Relaxed structures from a DFT study of the gas-phase ligand exchange Ti(CH3)Cl3 + BH3 → TiH(CH3)Cl2 + BH2Cl

They can include metastable forms and fragments. Learned potentials proposed many of the starting structures.

The reactants' complex (1 B, 1 C, 3 Cl, 6 H and 1 Ti atoms, singlet), relaxed in ωB97X-D3(BJ):
12
pbc="F F F"
Ti 0.465 0.888 0.747
C -0.266 -0.418 -1.256
H -1.265 -0.368 -1.711
H 0.192 0.564 -1.485
H 0.359 -1.145 -1.795
Cl 2.502 1.032 -0.026
Cl 0.638 1.02 2.899
Cl -0.754 2.596 0.142
B -0.459 -0.986 0.264
H -0.967 -2.059 0.385
H 0.658 -0.984 0.872
H -1.102 -0.14 0.963
